Relaxed surfaces of TmZrGa4 (C2/m)

Miller indices refer to the conventional cell with roughly a = 9.0 Å, b = 6.7 Å, c = 14.6 Å, beta = 96.2°. A slab's termination, or an adsorbate's site, needn't be the most stable one. Unless it was free, the lattice is the bulk crystal's, which may come from another functional.

A (11-1) slab (48 Ga, 12 Tm and 12 Zr atoms), relaxed in r2SCAN:
72
Lattice="5.6034 0 0 0.2902 15.1852 0 0 0 29.7309" pbc="T T F"
Ga 2.515 2.192 7.833
Ga 4.015 6.024 7.824
Ga 5.541 9.982 7.901
Ga 1.34 13.746 7.91
Ga 4.403 3.643 8.494
Ga 1.898 11.395 8.459
Ga 3.373 15.084 8.497
Tm 1.549 4.779 8.61
Ga 0.223 7.547 8.583
Tm 3.043 8.638 8.565
Zr 0.163 1.059 8.819
Zr 4.591 12.494 8.801
Zr 2.921 2.112 10.715
Ga 0.094 3.2 10.678
Zr 4.43 5.84 10.715
Ga 1.646 6.923 10.674
Tm 0.412 9.707 10.742
Ga 3.192 10.83 10.776
Tm 1.851 13.542 10.759
Ga 4.615 14.686 10.782
Ga 1.89 4.628 11.683
Ga 3.371 8.466 11.67
Ga 4.929 12.379 11.75
Ga 0.512 0.96 11.764
Ga 4.08 3.806 12.801
Ga 5.576 7.566 12.815
Ga 2.685 0.114 12.879
Ga 1.508 11.467 12.9
Ga 4.521 1.552 13.806
Ga 0.276 5.253 13.762
Ga 1.719 9.102 13.773
Ga 3.298 12.99 13.814
Tm 3.068 6.367 13.872
Tm 4.532 10.206 13.852
Zr 1.726 2.615 13.978
Zr 0.516 14.067 13.95
Zr 4.438 3.691 15.753
Zr 0.336 7.424 15.781
Ga 1.644 4.755 15.925
Ga 3.157 8.502 15.917
Tm 1.922 11.285 15.879
Tm 3.387 15.124 15.859
Ga 0.285 1.054 15.969
Ga 4.736 12.39 15.958
Ga 4.947 10.024 16.831
Ga 2.085 2.501 16.93
Ga 3.479 6.193 16.852
Ga 0.879 13.926 16.916
Ga 4.275 1.679 18.048
Ga 5.653 5.346 17.967
Ga 1.526 9.113 17.981
Ga 3.084 13.025 18.061
Ga 1.84 6.805 18.949
Zr 1.735 0.466 19.016
Zr 3.244 4.195 19.016
Tm 4.604 7.949 18.972
Ga 3.263 10.662 18.955
Tm 0.44 11.785 18.988
Ga 0.467 3.106 19.053
Ga 4.809 14.569 19.057
Zr 0.398 5.247 20.912
Zr 1.864 8.998 20.93
Tm 4.616 1.528 21.121
Ga 0.628 13.944 21.148
Ga 1.762 2.664 21.237
Ga 3.082 6.408 21.234
Tm 3.412 12.854 21.166
Ga 4.557 10.097 21.272
Ga 5.115 7.746 21.821
Ga 0.914 11.51 21.83
Ga 2.149 0.283 21.907
Ga 3.65 4.114 21.898

A (100) slab (48 Ga, 12 Tm and 12 Zr atoms), relaxed in r2SCAN with the first 24 atoms held:
72
Lattice="6.7472 0 0 0 14.6046 0 0 0 27.4342" pbc="T T F"
Zr 3.374 14.178 12.098
Tm 0 6.864 12.239
Ga 1.348 4.127 12.499
Ga 5.399 4.127 12.499
Ga 1.354 1.61 12.626
Ga 5.393 1.61 12.626
Ga 2.019 11.555 12.589
Ga 4.728 11.555 12.589
Ga 2.026 9.038 12.716
Ga 4.721 9.038 12.716
Tm 3.374 6.301 12.977
Zr 0 13.591 13.117
Zr 3.374 2.93 14.328
Tm 0 10.316 14.451
Ga 2.043 0.288 14.714
Ga 4.704 0.288 14.714
Ga 1.369 5.071 14.837
Ga 5.378 5.071 14.837
Ga 1.369 7.614 14.826
Ga 5.378 7.614 14.826
Ga 2.043 12.396 14.95
Ga 4.704 12.396 14.95
Tm 0 2.369 15.212
Zr 3.374 9.755 15.336
Tm 3.374 7.19 7.887
Ga 2.013 1.887 8.001
Ga 4.734 1.887 8.001
Ga 2.035 4.482 7.965
Ga 4.713 4.482 7.965
Ga 1.355 11.897 8.045
Ga 5.392 11.897 8.045
Ga 1.296 9.334 8.139
Ga 5.451 9.334 8.139
Zr 0 14.437 8.054
Tm 0 6.715 8.486
Zr 3.374 14.082 8.72
Zr 0 3.34 9.692
Tm 3.374 10.742 9.908
Ga 1.376 0.792 10.3
Ga 5.371 0.792 10.3
Ga 1.981 5.517 10.364
Ga 4.767 5.517 10.364
Ga 1.991 8.093 10.359
Ga 4.756 8.093 10.359
Ga 1.33 12.871 10.462
Ga 5.417 12.871 10.462
Tm 3.374 2.884 10.697
Zr 0 10.259 10.847
Zr 0 13.67 16.608
Tm 3.374 6.336 16.74
Ga 2.026 3.66 16.986
Ga 4.721 3.66 16.986
Ga 2.018 1.118 17.084
Ga 4.729 1.118 17.084
Ga 1.42 8.546 17.146
Ga 5.328 8.546 17.146
Ga 1.374 11.084 17.068
Ga 5.373 11.084 17.068
Tm 0 5.872 17.572
Zr 3.374 13.171 17.642
Zr 0 2.456 18.718
Tm 3.374 9.865 18.963
Ga 1.298 14.571 19.303
Ga 5.449 14.571 19.303
Ga 2.016 4.678 19.403
Ga 4.731 4.678 19.403
Ga 1.992 7.307 19.445
Ga 4.755 7.307 19.445
Zr 0 9.412 19.402
Ga 1.328 12.032 19.456
Ga 5.419 12.032 19.456
Tm 3.374 2.059 19.563

A (20-1) slab (48 Ga, 12 Tm and 12 Zr atoms), relaxed in r2SCAN:
72
Lattice="6.7472 0 0 -3.3736 14.8085 0 0 0 27.5882" pbc="T T F"
Tm 0 7.065 7.74
Ga 2.113 4.879 7.805
Ga 4.634 4.879 7.805
Ga -1.326 13.547 7.826
Ga 1.326 13.547 7.826
Tm 3.374 11.506 8.036
Ga 2.044 2.439 8.633
Ga 4.703 2.439 8.633
Ga -2 8.987 8.87
Ga 2 8.987 8.87
Zr 0 11.209 8.939
Zr 0 0.421 9.025
Zr 0 4.302 9.613
Ga 2.021 6.542 9.818
Ga 4.726 6.542 9.818
Zr 3.374 0.284 9.978
Ga -1.994 12.947 10.221
Ga 1.994 12.947 10.221
Tm 3.374 4.147 10.918
Ga -1.999 10.558 10.947
Ga 1.999 10.558 10.947
Ga 1.345 2.054 11.087
Ga 5.402 2.054 11.087
Tm 0 8.347 11.178
Tm 3.374 8.11 11.974
Ga -2.02 14.566 12.097
Ga 2.02 14.566 12.097
Ga 1.357 5.893 12.249
Ga 5.391 5.893 12.249
Tm 0 12.335 12.376
Ga 1.381 3.538 13.095
Ga 5.366 3.538 13.095
Zr 3.374 12.132 13.141
Zr 3.374 1.432 13.281
Ga -1.41 9.913 13.403
Ga 1.41 9.913 13.403
Ga -1.41 7.531 14.185
Ga 1.41 7.531 14.185
Zr 0 1.203 14.307
Zr 3.374 5.311 14.447
Ga -1.381 13.906 14.493
Ga 1.381 13.906 14.493
Tm 0 5.108 15.213
Ga -1.357 11.551 15.339
Ga 1.357 11.551 15.339
Ga 2.02 2.878 15.492
Ga 4.727 2.878 15.492
Tm 3.374 9.334 15.614
Tm 0 9.097 16.41
Ga 2.029 0.581 16.501
Ga 4.718 0.581 16.501
Ga 1.999 6.886 16.641
Ga 4.748 6.886 16.641
Tm 3.374 13.296 16.67
Ga 1.994 4.497 17.367
Ga 4.754 4.497 17.367
Zr 0 2.351 17.611
Ga -2.021 10.902 17.77
Ga 2.021 10.902 17.77
Zr 0 13.142 17.975
Zr 3.374 2.214 18.564
Zr 0 6.234 18.649
Ga 2 8.456 18.718
Ga 4.747 8.456 18.718
Ga 1.33 0.196 18.955
Ga 5.418 0.196 18.955
Tm 3.374 5.938 19.552
Ga 1.326 3.896 19.763
Ga 5.421 3.896 19.763
Tm 0 10.378 19.848
Ga -2.113 12.564 19.784
Ga 2.113 12.564 19.784

A (10-1) slab (48 Ga, 12 Tm and 12 Zr atoms), relaxed in r2SCAN:
72
Lattice="6.7472 0 0 0 16.2888 0 0 0 25.8673" pbc="T T F"
Ga 1.384 0.886 7.737
Ga 5.363 0.886 7.737
Ga 1.435 4.914 7.658
Ga 5.313 4.914 7.658
Ga 1.307 9.286 7.745
Ga 5.44 9.286 7.745
Ga 1.33 13.4 7.808
Ga 5.417 13.4 7.808
Tm 3.374 7.166 8.312
Zr 3.374 2.917 8.437
Tm 3.374 11.31 8.35
Zr 3.374 15.268 8.501
Tm 0 7.045 9.264
Tm 0 2.949 9.392
Zr 0 11.329 9.447
Zr 0 15.327 9.588
Ga 2.031 0.97 10.22
Ga 4.716 0.97 10.22
Ga 2.029 5.024 10.177
Ga 4.718 5.024 10.177
Ga 2.027 9.216 10.218
Ga 4.72 9.216 10.218
Ga 2.024 13.296 10.263
Ga 4.723 13.296 10.263
Ga 1.999 2.993 11.647
Ga 4.748 2.993 11.647
Ga 1.972 7.098 11.604
Ga 4.775 7.098 11.604
Ga 1.993 11.253 11.697
Ga 4.755 11.253 11.697
Ga 2.019 15.298 11.746
Ga 4.728 15.298 11.746
Zr 0 0.976 12.441
Zr 0 5.035 12.464
Tm 0 9.179 12.521
Tm 0 13.278 12.566
Tm 3.374 5.038 13.301
Tm 3.374 9.138 13.346
Zr 3.374 1.051 13.426
Zr 3.374 13.281 13.404
Ga 1.354 3.019 14.121
Ga 5.393 3.019 14.121
Ga 1.381 7.063 14.17
Ga 5.366 7.063 14.17
Ga 1.375 15.323 14.221
Ga 5.373 15.323 14.221
Ga 1.402 11.218 14.264
Ga 5.346 11.218 14.264
Ga 1.343 1.058 15.648
Ga 5.404 1.058 15.648
Ga 1.35 5.02 15.604
Ga 5.397 5.02 15.604
Ga 1.346 9.1 15.65
Ga 5.401 9.1 15.65
Ga 1.344 13.292 15.69
Ga 5.403 13.292 15.69
Zr 3.374 2.989 16.279
Zr 3.374 6.987 16.42
Tm 3.374 15.367 16.476
Tm 3.374 11.272 16.604
Zr 0 3.048 17.366
Zr 0 15.399 17.43
Tm 0 7.006 17.517
Tm 0 11.15 17.555
Ga 1.99 1.142 18.131
Ga 4.758 1.142 18.131
Ga 2.044 4.916 18.06
Ga 4.703 4.916 18.06
Ga 2.066 9.03 18.123
Ga 4.681 9.03 18.123
Ga 1.939 13.402 18.21
Ga 4.808 13.402 18.21

A (10-3) slab (64 Ga, 16 Tm and 16 Zr atoms), relaxed in RPBE with the first 48 atoms held:
96
Lattice="6.8311 0 0 0 29.6987 0 0 0 23.1326" pbc="T T F"
Zr 3.416 5.583 9.929
Zr 0 12.972 9.992
Tm 3.416 20.568 10.015
Tm 0 27.999 9.959
Ga 1.374 1.025 10.309
Ga 5.457 1.025 10.309
Ga 2.065 8.304 10.344
Ga 4.766 8.304 10.344
Ga 1.366 15.715 10.406
Ga 5.465 15.715 10.406
Ga 2.02 23.288 10.367
Ga 4.811 23.288 10.367
Ga 2.049 25.867 10.448
Ga 4.782 25.867 10.448
Ga 1.35 3.579 10.51
Ga 5.481 3.579 10.51
Ga 2.041 10.857 10.545
Ga 4.79 10.857 10.545
Ga 1.396 18.293 10.487
Ga 5.436 18.293 10.487
Tm 0 21.013 10.839
Zr 0 6.3 10.925
Tm 3.416 13.582 10.895
Zr 3.416 28.609 10.862
Tm 3.416 2.262 12.238
Zr 0 9.544 12.207
Zr 3.416 16.933 12.271
Tm 0 24.529 12.294
Ga 2.041 4.986 12.588
Ga 4.79 4.986 12.588
Ga 1.35 12.265 12.622
Ga 5.481 12.265 12.622
Ga 1.396 27.249 12.646
Ga 5.436 27.249 12.646
Ga 1.366 0.129 12.727
Ga 5.465 0.129 12.727
Ga 2.049 19.676 12.684
Ga 4.782 19.676 12.684
Ga 2.065 7.54 12.789
Ga 4.766 7.54 12.789
Ga 1.374 14.818 12.823
Ga 5.457 14.818 12.823
Ga 2.02 22.254 12.766
Ga 4.811 22.254 12.766
Zr 0 2.871 13.14
Tm 3.416 24.974 13.117
Zr 3.416 10.261 13.204
Tm 0 17.543 13.173
Tm 0 16.708 7.9
Tm 3.416 24.222 7.871
Zr 0 1.89 8.008
Ga 1.413 4.431 8.012
Ga 5.418 4.431 8.012
Ga 1.389 19.424 7.991
Ga 5.442 19.424 7.991
Ga 2.033 26.89 7.966
Ga 4.798 26.89 7.966
Ga 2.069 29.529 8.024
Ga 4.762 29.529 8.024
Ga 1.412 7.06 8.09
Ga 5.419 7.06 8.09
Zr 3.416 9.235 8.052
Ga 2.043 11.857 8.079
Ga 4.788 11.857 8.079
Ga 2.003 14.474 8.08
Ga 4.828 14.474 8.08
Ga 1.338 22.059 8.05
Ga 5.494 22.059 8.05
Tm 0 9.645 8.611
Tm 3.416 17.076 8.56
Zr 3.416 2.337 8.721
Zr 0 24.577 8.673
Zr 3.416 13.507 14.412
Tm 0 6.199 14.521
Zr 0 20.966 14.46
Tm 3.416 28.466 14.573
Ga 1.412 8.783 15.043
Ga 5.419 8.783 15.043
Ga 2.003 1.37 15.053
Ga 4.828 1.37 15.053
Ga 2.043 3.986 15.054
Ga 4.788 3.986 15.054
Zr 3.416 6.608 15.08
Ga 1.413 11.413 15.121
Ga 5.418 11.413 15.121
Zr 0 13.954 15.125
Ga 2.069 16.013 15.109
Ga 4.762 16.013 15.109
Ga 1.338 23.483 15.082
Ga 5.494 23.483 15.082
Ga 1.389 26.118 15.142
Ga 5.442 26.118 15.142
Ga 2.033 18.653 15.167
Ga 4.798 18.653 15.167
Tm 0 28.835 15.232
Tm 3.416 21.32 15.262

A (10-3) slab (64 Ga, 16 Tm and 16 Zr atoms), relaxed in RPBE with the first 48 atoms held:
96
Lattice="6.8311 0 0 0 29.6987 0 0 0 23.1326" pbc="T T F"
Tm 3.416 24.222 6.621
Tm 0 16.708 6.65
Ga 1.389 19.424 6.741
Ga 5.442 19.424 6.741
Ga 2.033 26.89 6.716
Ga 4.798 26.89 6.716
Zr 0 1.89 6.758
Ga 1.413 4.431 6.762
Ga 5.418 4.431 6.762
Ga 1.412 7.06 6.84
Ga 5.419 7.06 6.84
Zr 3.416 9.235 6.802
Ga 2.043 11.857 6.829
Ga 4.788 11.857 6.829
Ga 2.003 14.474 6.83
Ga 4.828 14.474 6.83
Ga 1.338 22.059 6.8
Ga 5.494 22.059 6.8
Ga 2.069 29.529 6.774
Ga 4.762 29.529 6.774
Tm 3.416 17.076 7.31
Tm 0 9.645 7.361
Zr 0 24.577 7.423
Zr 3.416 2.337 7.471
Zr 3.416 5.583 8.679
Zr 0 12.972 8.742
Tm 0 27.999 8.709
Tm 3.416 20.568 8.765
Ga 1.374 1.025 9.059
Ga 5.457 1.025 9.059
Ga 2.065 8.304 9.094
Ga 4.766 8.304 9.094
Ga 2.02 23.288 9.117
Ga 4.811 23.288 9.117
Ga 1.366 15.715 9.156
Ga 5.465 15.715 9.156
Ga 1.396 18.293 9.237
Ga 5.436 18.293 9.237
Ga 2.049 25.867 9.198
Ga 4.782 25.867 9.198
Ga 1.35 3.579 9.26
Ga 5.481 3.579 9.26
Ga 2.041 10.857 9.295
Ga 4.79 10.857 9.295
Tm 3.416 13.582 9.645
Tm 0 21.013 9.589
Zr 3.416 28.609 9.612
Zr 0 6.3 9.675
Tm 3.416 2.327 11.1
Zr 0 9.61 11.076
Tm 0 24.537 11.137
Zr 3.416 17.001 11.153
Ga 2.028 5.009 11.376
Ga 4.803 5.009 11.376
Ga 1.367 12.244 11.431
Ga 5.464 12.244 11.431
Ga 1.417 27.219 11.444
Ga 5.414 27.219 11.444
Ga 1.398 0.133 11.491
Ga 5.433 0.133 11.491
Ga 2.003 7.592 11.543
Ga 4.828 7.592 11.543
Ga 1.434 14.833 11.548
Ga 5.397 14.833 11.548
Ga 2.014 19.618 11.488
Ga 4.817 19.618 11.488
Ga 2.012 22.232 11.505
Ga 4.819 22.232 11.505
Tm 3.416 24.935 11.942
Zr 0 2.801 11.953
Zr 3.416 10.192 12.081
Tm 0 17.447 12.09
Zr 3.416 13.487 13.207
Zr 0 20.945 13.243
Tm 0 6.181 13.313
Tm 3.416 28.453 13.368
Ga 1.995 1.352 13.849
Ga 4.836 1.352 13.849
Ga 2.039 3.978 13.836
Ga 4.793 3.978 13.836
Zr 3.416 6.593 13.809
Zr 0 13.943 13.84
Ga 1.411 8.755 13.862
Ga 5.42 8.755 13.862
Ga 1.408 11.395 13.927
Ga 5.423 11.395 13.927
Ga 2.07 15.975 13.911
Ga 4.761 15.975 13.911
Ga 1.34 23.452 13.858
Ga 5.491 23.452 13.858
Ga 1.392 26.1 13.944
Ga 5.439 26.1 13.944
Ga 2.042 18.634 13.987
Ga 4.79 18.634 13.987
Tm 3.416 21.299 14.004
Tm 0 28.817 13.982

A (10-3) slab with N added as an adsorbate (64 Ga, 1 N, 16 Tm and 16 Zr atoms), relaxed in RPBE with the first 48 atoms held:
97
Lattice="6.8311 0 0 0 29.6987 0 0 0 23.1326" pbc="T T F"
Tm 3.416 24.222 6.621
Tm 0 16.708 6.65
Ga 1.389 19.424 6.741
Ga 5.442 19.424 6.741
Ga 2.033 26.89 6.716
Ga 4.798 26.89 6.716
Zr 0 1.89 6.758
Ga 1.413 4.431 6.762
Ga 5.418 4.431 6.762
Ga 1.412 7.06 6.84
Ga 5.419 7.06 6.84
Zr 3.416 9.235 6.802
Ga 2.043 11.857 6.829
Ga 4.788 11.857 6.829
Ga 2.003 14.474 6.83
Ga 4.828 14.474 6.83
Ga 1.338 22.059 6.8
Ga 5.494 22.059 6.8
Ga 2.069 29.529 6.774
Ga 4.762 29.529 6.774
Tm 3.416 17.076 7.31
Tm 0 9.645 7.361
Zr 0 24.577 7.423
Zr 3.416 2.337 7.471
Zr 3.416 5.583 8.679
Zr 0 12.972 8.742
Tm 0 27.999 8.709
Tm 3.416 20.568 8.765
Ga 1.374 1.025 9.059
Ga 5.457 1.025 9.059
Ga 2.065 8.304 9.094
Ga 4.766 8.304 9.094
Ga 2.02 23.288 9.117
Ga 4.811 23.288 9.117
Ga 1.366 15.715 9.156
Ga 5.465 15.715 9.156
Ga 1.396 18.293 9.237
Ga 5.436 18.293 9.237
Ga 2.049 25.867 9.198
Ga 4.782 25.867 9.198
Ga 1.35 3.579 9.26
Ga 5.481 3.579 9.26
Ga 2.041 10.857 9.295
Ga 4.79 10.857 9.295
Tm 3.416 13.582 9.645
Tm 0 21.013 9.589
Zr 3.416 28.609 9.612
Zr 0 6.3 9.675
Tm 3.423 2.3 11.08
Zr 6.821 9.593 11.083
Tm 6.83 24.533 11.14
Zr 3.415 17.004 11.15
Ga 2.055 4.997 11.386
Ga 4.834 4.967 11.407
Ga 5.466 12.247 11.426
Ga 1.419 27.203 11.442
Ga 5.414 27.213 11.44
Ga 1.393 0.113 11.478
Ga 5.436 0.13 11.494
Ga 2.021 7.579 11.501
Ga 4.822 7.56 11.523
Ga 1.347 12.231 11.468
Ga 1.429 14.83 11.542
Ga 5.397 14.844 11.543
Ga 2.017 19.617 11.49
Ga 4.814 19.617 11.487
Ga 2.015 22.23 11.505
Ga 4.814 22.229 11.505
Tm 3.416 24.925 11.939
Zr 0.015 2.799 11.965
Zr 3.404 10.219 12.002
Tm 0 17.45 12.101
Zr 3.425 13.516 13.183
Zr 0 20.944 13.246
Tm 3.419 28.421 13.367
Tm 0.052 6.235 13.489
Ga 2.081 3.849 13.73
Ga 2.006 1.285 13.838
Ga 5.294 8.792 13.83
Ga 1.231 8.978 13.758
Zr 6.822 13.968 13.84
Ga 4.82 1.322 13.862
Ga 4.827 3.933 13.888
Zr 3.332 6.585 13.923
Ga 5.413 11.419 13.935
Ga 2.068 15.988 13.899
Ga 4.751 15.989 13.908
Ga 1.335 23.443 13.856
Ga 5.492 23.443 13.856
Ga 1.393 26.087 13.944
Ga 5.44 26.087 13.94
Ga 2.039 18.642 13.99
Ga 4.787 18.642 13.985
Tm 3.414 21.305 14.009
Tm 6.828 28.797 13.977
Ga 1.497 11.516 14.055
N 1.649 7.238 14.642

A (10-3) slab with N added as an adsorbate (64 Ga, 1 N, 16 Tm and 16 Zr atoms), relaxed in RPBE with the first 48 atoms held:
97
Lattice="6.8311 0 0 0 29.6987 0 0 0 23.1326" pbc="T T F"
Tm 3.416 24.222 6.621
Tm 0 16.708 6.65
Ga 1.389 19.424 6.741
Ga 5.442 19.424 6.741
Ga 2.033 26.89 6.716
Ga 4.798 26.89 6.716
Zr 0 1.89 6.758
Ga 1.413 4.431 6.762
Ga 5.418 4.431 6.762
Ga 1.412 7.06 6.84
Ga 5.419 7.06 6.84
Zr 3.416 9.235 6.802
Ga 2.043 11.857 6.829
Ga 4.788 11.857 6.829
Ga 2.003 14.474 6.83
Ga 4.828 14.474 6.83
Ga 1.338 22.059 6.8
Ga 5.494 22.059 6.8
Ga 2.069 29.529 6.774
Ga 4.762 29.529 6.774
Tm 3.416 17.076 7.31
Tm 0 9.645 7.361
Zr 0 24.577 7.423
Zr 3.416 2.337 7.471
Zr 3.416 5.583 8.679
Zr 0 12.972 8.742
Tm 0 27.999 8.709
Tm 3.416 20.568 8.765
Ga 1.374 1.025 9.059
Ga 5.457 1.025 9.059
Ga 2.065 8.304 9.094
Ga 4.766 8.304 9.094
Ga 2.02 23.288 9.117
Ga 4.811 23.288 9.117
Ga 1.366 15.715 9.156
Ga 5.465 15.715 9.156
Ga 1.396 18.293 9.237
Ga 5.436 18.293 9.237
Ga 2.049 25.867 9.198
Ga 4.782 25.867 9.198
Ga 1.35 3.579 9.26
Ga 5.481 3.579 9.26
Ga 2.041 10.857 9.295
Ga 4.79 10.857 9.295
Tm 3.416 13.582 9.645
Tm 0 21.013 9.589
Zr 3.416 28.609 9.612
Zr 0 6.3 9.675
Tm 3.415 2.323 11.101
Zr 0.005 9.599 11.067
Tm 0 24.551 11.134
Zr 3.4 16.993 11.189
Ga 2.031 5.006 11.369
Ga 4.805 4.995 11.373
Ga 5.482 12.244 11.411
Ga 1.416 27.225 11.443
Ga 5.415 27.224 11.444
Ga 1.396 0.138 11.489
Ga 5.433 0.137 11.488
Ga 2.005 7.593 11.548
Ga 4.838 7.573 11.537
Ga 1.378 12.213 11.464
Ga 1.427 14.802 11.548
Ga 5.431 14.829 11.511
Ga 2.014 19.641 11.48
Ga 4.791 19.617 11.53
Ga 4.819 22.238 11.503
Ga 2.007 22.252 11.501
Zr 0.001 2.796 11.96
Tm 6.825 17.477 11.997
Tm 3.415 24.944 11.953
Zr 3.448 10.167 12.089
Zr 0 20.974 13.238
Tm 0.014 6.152 13.308
Zr 3.535 13.55 13.371
Tm 3.415 28.459 13.367
Ga 2.043 3.966 13.833
Ga 4.795 3.968 13.837
Zr 3.416 6.562 13.8
Ga 5.584 11.216 13.778
Ga 4.626 16.239 13.81
Ga 1.996 1.348 13.856
Ga 4.832 1.349 13.854
Ga 1.403 8.744 13.888
Ga 5.41 8.664 13.889
Zr 6.728 13.924 13.948
Ga 1.918 16.024 13.876
Ga 1.323 23.477 13.857
Ga 5.489 23.475 13.852
Ga 1.386 26.117 13.939
Ga 5.439 26.118 13.941
Ga 1.505 11.375 13.98
Ga 2.046 18.679 13.979
Tm 3.4 21.357 14.014
Tm 6.83 28.83 13.988
Ga 4.91 18.789 14.12
N 4.931 14.411 14.643

A (10-3) slab with N added as an adsorbate (64 Ga, 1 N, 16 Tm and 16 Zr atoms), relaxed in RPBE with the first 48 atoms held:
97
Lattice="6.8311 0 0 0 29.6987 0 0 0 23.1326" pbc="T T F"
Tm 3.416 24.222 6.621
Tm 0 16.708 6.65
Ga 1.389 19.424 6.741
Ga 5.442 19.424 6.741
Ga 2.033 26.89 6.716
Ga 4.798 26.89 6.716
Zr 0 1.89 6.758
Ga 1.413 4.431 6.762
Ga 5.418 4.431 6.762
Ga 1.412 7.06 6.84
Ga 5.419 7.06 6.84
Zr 3.416 9.235 6.802
Ga 2.043 11.857 6.829
Ga 4.788 11.857 6.829
Ga 2.003 14.474 6.83
Ga 4.828 14.474 6.83
Ga 1.338 22.059 6.8
Ga 5.494 22.059 6.8
Ga 2.069 29.529 6.774
Ga 4.762 29.529 6.774
Tm 3.416 17.076 7.31
Tm 0 9.645 7.361
Zr 0 24.577 7.423
Zr 3.416 2.337 7.471
Zr 3.416 5.583 8.679
Zr 0 12.972 8.742
Tm 0 27.999 8.709
Tm 3.416 20.568 8.765
Ga 1.374 1.025 9.059
Ga 5.457 1.025 9.059
Ga 2.065 8.304 9.094
Ga 4.766 8.304 9.094
Ga 2.02 23.288 9.117
Ga 4.811 23.288 9.117
Ga 1.366 15.715 9.156
Ga 5.465 15.715 9.156
Ga 1.396 18.293 9.237
Ga 5.436 18.293 9.237
Ga 2.049 25.867 9.198
Ga 4.782 25.867 9.198
Ga 1.35 3.579 9.26
Ga 5.481 3.579 9.26
Ga 2.041 10.857 9.295
Ga 4.79 10.857 9.295
Tm 3.416 13.582 9.645
Tm 0 21.013 9.589
Zr 3.416 28.609 9.612
Zr 0 6.3 9.675
Tm 3.422 2.314 11.106
Zr 6.823 9.628 11.051
Tm 0.002 24.538 11.142
Zr 3.417 17.011 11.15
Ga 2.037 5.003 11.335
Ga 4.778 5.022 11.362
Ga 1.364 12.258 11.427
Ga 5.466 12.256 11.43
Ga 1.428 27.224 11.436
Ga 5.416 27.209 11.437
Ga 1.411 0.149 11.515
Ga 5.431 0.118 11.482
Ga 1.44 14.845 11.547
Ga 5.401 14.847 11.544
Ga 2.019 19.622 11.49
Ga 4.816 19.622 11.487
Ga 2.016 22.233 11.506
Ga 4.816 22.233 11.506
Ga 2.023 7.593 11.559
Ga 4.842 7.617 11.573
Zr 6.818 2.789 11.9
Tm 3.416 24.928 11.938
Zr 3.428 10.214 12.098
Tm 0.002 17.455 12.098
Zr 3.428 13.508 13.199
Zr 0.002 20.945 13.248
Tm 3.422 28.426 13.37
Tm 0.059 6.147 13.469
Ga 1.324 8.913 13.724
Ga 4.828 1.319 13.85
Ga 2.031 3.804 13.771
Ga 4.875 3.925 13.754
Zr 6.828 13.989 13.845
Ga 5.429 8.782 13.927
Ga 5.466 11.417 13.928
Ga 2.078 15.989 13.908
Ga 4.756 15.994 13.906
Ga 1.338 23.448 13.854
Ga 5.496 23.445 13.856
Ga 1.395 26.092 13.94
Ga 5.439 26.085 13.942
Ga 2.008 1.256 13.964
Zr 3.306 6.56 13.965
Ga 1.44 11.489 13.953
Ga 2.044 18.647 13.989
Ga 4.794 18.649 13.987
Tm 3.416 21.309 14.011
Tm 6.82 28.788 13.975
N 1.784 5.559 14.664

A (100) slab (32 Ga, 8 Tm and 8 Zr atoms), relaxed in RPBE with the first 24 atoms held:
48
Lattice="6.8311 0 0 0 14.9038 0 0 0 23.1725" pbc="T T F"
Zr 0 3.455 9.913
Tm 3.416 11.007 10.063
Ga 1.35 0.76 10.312
Ga 5.481 0.76 10.312
Ga 2.02 8.244 10.444
Ga 4.811 8.244 10.444
Ga 2.02 5.632 10.451
Ga 4.811 5.632 10.451
Ga 1.35 13.116 10.584
Ga 5.481 13.116 10.584
Tm 3.416 2.869 10.832
Zr 0 10.422 10.982
Zr 3.416 14.448 12.191
Tm 0 6.971 12.35
Ga 1.366 4.167 12.594
Ga 5.465 4.167 12.594
Ga 1.374 1.592 12.734
Ga 5.457 1.592 12.734
Ga 2.041 11.771 12.702
Ga 4.79 11.771 12.702
Ga 2.049 9.196 12.842
Ga 4.782 9.196 12.842
Tm 3.416 6.393 13.086
Zr 0 13.819 13.245
Tm 3.416 7.315 7.911
Ga 2.019 1.92 7.999
Ga 4.812 1.92 7.999
Ga 2.02 4.57 7.996
Ga 4.811 4.57 7.996
Zr 0 14.722 8.049
Ga 1.396 12.169 8.075
Ga 5.435 12.169 8.075
Ga 1.343 9.542 8.177
Ga 5.488 9.542 8.177
Tm 0 6.875 8.556
Zr 3.416 14.372 8.778
Zr 3.416 2.918 14.38
Tm 0 10.496 14.636
Ga 2.08 0.407 15.007
Ga 4.751 0.407 15.007
Ga 1.416 5.202 15.093
Ga 5.415 5.202 15.093
Zr 3.416 10.076 15.138
Tm 0 2.563 15.224
Ga 1.442 7.889 15.156
Ga 5.389 7.889 15.156
Ga 2.051 12.715 15.164
Ga 4.78 12.715 15.164

A (100) slab (32 Ga, 8 Tm and 8 Zr atoms), relaxed in RPBE with the first 24 atoms held:
48
Lattice="6.8311 0 0 0 14.9038 0 0 0 23.1725" pbc="T T F"
Ga 2.019 1.92 6.749
Ga 4.812 1.92 6.749
Ga 2.02 4.57 6.746
Ga 4.811 4.57 6.746
Tm 3.416 7.315 6.661
Ga 1.396 12.169 6.825
Ga 5.435 12.169 6.825
Zr 0 14.722 6.799
Ga 1.343 9.542 6.927
Ga 5.488 9.542 6.927
Tm 0 6.875 7.306
Zr 3.416 14.372 7.528
Zr 0 3.455 8.663
Tm 3.416 11.007 8.813
Ga 1.35 0.76 9.062
Ga 5.481 0.76 9.062
Ga 2.02 5.632 9.201
Ga 4.811 5.632 9.201
Ga 2.02 8.244 9.194
Ga 4.811 8.244 9.194
Ga 1.35 13.116 9.334
Ga 5.481 13.116 9.334
Tm 3.416 2.869 9.582
Zr 0 10.422 9.732
Zr 3.416 14.39 11.078
Tm 0 6.899 11.206
Ga 1.379 4.187 11.401
Ga 5.452 4.187 11.401
Ga 1.387 1.575 11.502
Ga 5.444 1.575 11.502
Ga 2.004 11.789 11.501
Ga 4.827 11.789 11.501
Ga 1.962 9.201 11.579
Ga 4.869 9.201 11.579
Tm 3.416 6.478 11.966
Zr 0 13.91 12.109
Zr 3.416 2.941 13.172
Tm 0 10.528 13.446
Ga 2.081 0.442 13.82
Ga 4.75 0.442 13.82
Zr 3.416 10.099 13.844
Ga 1.421 5.216 13.908
Ga 5.411 5.216 13.908
Ga 1.44 7.925 13.949
Ga 5.391 7.925 13.949
Tm 0 2.583 13.991
Ga 2.057 12.743 13.96
Ga 4.775 12.743 13.96
